Relaxed structures: Fm-3m Pt(111) on C2/c Pd5B2(100)

4 cells of Pt(111) on 1 of Pd5B2(100), with [1-21] along [010]; the film is strained by +3.0% and −1.6% in the plane and −0.8% along its normal. The learned potential PET-MAD placed the film on the substrate, for up to three pairs of terminations. DFT then relaxed up to 6 Å on each side of the interface, with the rest of the substrate held and the rest of the film rigid, and the same atoms of each slab alone.

The interface (B8Pd20Pt24), relaxed in r2SCAN+rVV10:
52
Lattice="4.9627 0 0 0 5.4769 0 0 0 38.4" pbc="T T F"
Pd 0.361 2.635 6.904
Pd 4.597 5.372 6.902
Pd 2.892 1.833 8.034
Pd 2.07 4.571 8.033
B 0.939 0.979 8.176
B 4.024 3.718 8.177
Pd 0.321 2.498 9.556
Pd 4.645 5.237 9.555
Pd 2.155 0.609 10.47
Pd 2.809 3.349 10.47
B 1.47 2.194 11.697
B 3.491 4.932 11.703
Pd 4.504 1.353 11.952
Pd 0.459 4.092 11.952
Pd 2.134 0.573 13.172
Pd 2.829 3.311 13.172
Pd 0.445 2.544 14.489
Pd 4.514 5.281 14.487
B 3.467 1.691 14.624
B 1.492 4.429 14.601
Pd 2.07 0.59 15.819
Pd 2.876 3.336 15.823
Pd 4.56 1.369 17.033
Pd 0.366 4.119 17.064
Pd 2.026 2.071 18.088
Pd 2.883 4.806 18.111
B 4.011 2.998 18.454
B 0.895 0.249 18.553
Pt 4.759 1.657 19.886
Pt 0.003 4.388 19.933
Pt 2.272 0.543 20.381
Pt 2.464 3.271 20.407
Pt 4.106 0.491 22.434
Pt 4.156 3.229 22.489
Pt 1.597 1.893 22.564
Pt 1.587 4.623 22.56
Pt 0.739 0.515 24.762
Pt 3.244 1.878 24.768
Pt 0.752 3.255 24.771
Pt 3.246 4.622 24.756
Pt 2.376 0.511 26.991
Pt 4.857 1.881 26.991
Pt 2.376 3.25 26.991
Pt 4.857 4.619 26.991
Pt 4.015 0.512 29.218
Pt 1.534 1.881 29.218
Pt 4.015 3.25 29.218
Pt 1.534 4.619 29.218
Pt 0.696 0.514 31.487
Pt 3.177 1.884 31.487
Pt 0.696 3.253 31.487
Pt 3.177 4.622 31.487

The strained slab of Fm-3m Pt(111) alone (Pt24), relaxed in r2SCAN+rVV10:
24
Lattice="4.9627 0 0 0 5.4769 0 0 0 25.6" pbc="T T F"
Pt 2.54 0.498 7.223
Pt 0.055 1.867 7.223
Pt 2.537 3.237 7.224
Pt 0.058 4.606 7.223
Pt 4.139 0.494 9.482
Pt 1.658 1.863 9.482
Pt 4.14 3.232 9.482
Pt 1.659 4.601 9.482
Pt 0.791 0.49 11.7
Pt 3.271 1.859 11.701
Pt 0.79 3.228 11.701
Pt 3.272 4.598 11.701
Pt 2.421 0.488 13.913
Pt 4.902 1.858 13.913
Pt 2.421 3.227 13.913
Pt 4.902 4.596 13.913
Pt 4.06 0.489 16.141
Pt 1.579 1.858 16.141
Pt 4.06 3.227 16.141
Pt 1.579 4.596 16.141
Pt 0.741 0.491 18.409
Pt 3.222 1.861 18.409
Pt 0.741 3.23 18.409
Pt 3.222 4.599 18.409

The interface (B8Pd20Pt24), relaxed in r2SCAN+rVV10:
52
Lattice="4.9627 0 0 0 5.4769 0 0 0 38.4" pbc="T T F"
Pd 3.024 1.745 6.967
Pd 1.935 4.484 6.965
B 1.202 0.889 7.427
B 3.755 3.627 7.425
Pd 0.412 2.589 8.251
Pd 4.547 5.327 8.252
Pd 2.072 0.629 9.411
Pd 2.886 3.368 9.411
B 1.472 2.201 10.696
B 3.487 4.939 10.694
Pd 4.492 1.368 10.805
Pd 0.468 4.106 10.805
Pd 2.134 0.573 12.076
Pd 2.829 3.311 12.076
Pd 0.39 2.555 13.119
Pd 4.576 5.292 13.12
B 3.511 1.621 13.518
B 1.456 4.359 13.521
Pd 2.413 0.189 14.846
Pd 2.56 2.927 14.845
Pd 4.861 1.46 15.562
Pd 0.114 4.198 15.564
B 1.28 0.18 16.597
B 3.692 2.913 16.595
Pd 2.477 1.527 17.655
Pd 2.477 4.265 17.65
Pd 4.875 0.137 18.044
Pd 0.065 2.876 18.065
Pt 1.802 0.138 20.13
Pt 1.832 2.877 20.172
Pt 4.247 1.512 20.261
Pt 4.25 4.238 20.258
Pt 3.419 0.132 22.476
Pt 0.963 1.503 22.46
Pt 3.438 2.869 22.511
Pt 0.961 4.24 22.459
Pt 0.091 0.129 24.706
Pt 2.572 1.496 24.716
Pt 0.105 2.868 24.722
Pt 2.573 4.24 24.713
Pt 1.722 0.129 26.934
Pt 4.204 1.498 26.934
Pt 1.722 2.867 26.934
Pt 4.204 4.236 26.934
Pt 3.361 0.129 29.161
Pt 0.88 1.498 29.161
Pt 3.361 2.867 29.161
Pt 0.88 4.236 29.161
Pt 0.042 0.131 31.43
Pt 2.523 1.501 31.43
Pt 0.042 2.87 31.43
Pt 2.523 4.239 31.43

The interface (B8Pd20Pt24), relaxed in r2SCAN+rVV10:
52
Lattice="4.9627 0 0 0 5.4769 0 0 0 38.4" pbc="T T F"
Pd 2.087 0.616 6.738
Pd 2.853 3.353 6.74
Pd 4.535 1.389 8.002
B 1.514 2.244 7.966
Pd 0.41 4.127 8.004
B 3.43 4.983 7.961
Pd 2.144 0.597 9.385
Pd 2.809 3.335 9.387
Pd 0.431 2.566 10.521
Pd 4.528 5.304 10.52
B 3.497 1.701 10.859
B 1.461 4.441 10.86
Pd 2.127 0.561 12.056
Pd 2.836 3.299 12.056
Pd 4.608 1.381 13.007
Pd 0.355 4.12 13.007
B 1.035 0.261 14.178
B 3.949 2.999 14.198
Pd 2.071 2.131 14.565
Pd 2.906 4.872 14.584
Pd 4.654 1.35 15.661
Pd 0.342 4.094 15.673
B 0.995 2.463 17.018
B 4.003 5.201 17.034
Pd 2.915 3.285 17.097
Pd 2.092 0.547 17.178
Pd 4.664 1.307 18.297
Pd 0.329 4.026 18.324
Pt 1.715 1.302 20.275
Pt 4.163 2.688 20.49
Pt 1.802 4.05 20.475
Pt 4.193 5.397 20.505
Pt 3.3 1.309 22.698
Pt 0.862 2.667 22.694
Pt 0.865 5.422 22.707
Pt 3.356 4.045 22.75
Pt 4.947 1.307 24.937
Pt 2.467 2.674 24.949
Pt 2.47 5.417 24.948
Pt 0.001 4.043 24.96
Pt 1.622 1.306 27.168
Pt 4.103 2.675 27.168
Pt 1.622 4.044 27.168
Pt 4.103 5.413 27.168
Pt 3.261 1.306 29.395
Pt 0.78 2.675 29.395
Pt 3.261 4.044 29.395
Pt 0.78 5.414 29.395
Pt 4.904 1.308 31.664
Pt 2.423 2.678 31.664
Pt 4.904 4.047 31.664
Pt 2.423 5.416 31.664
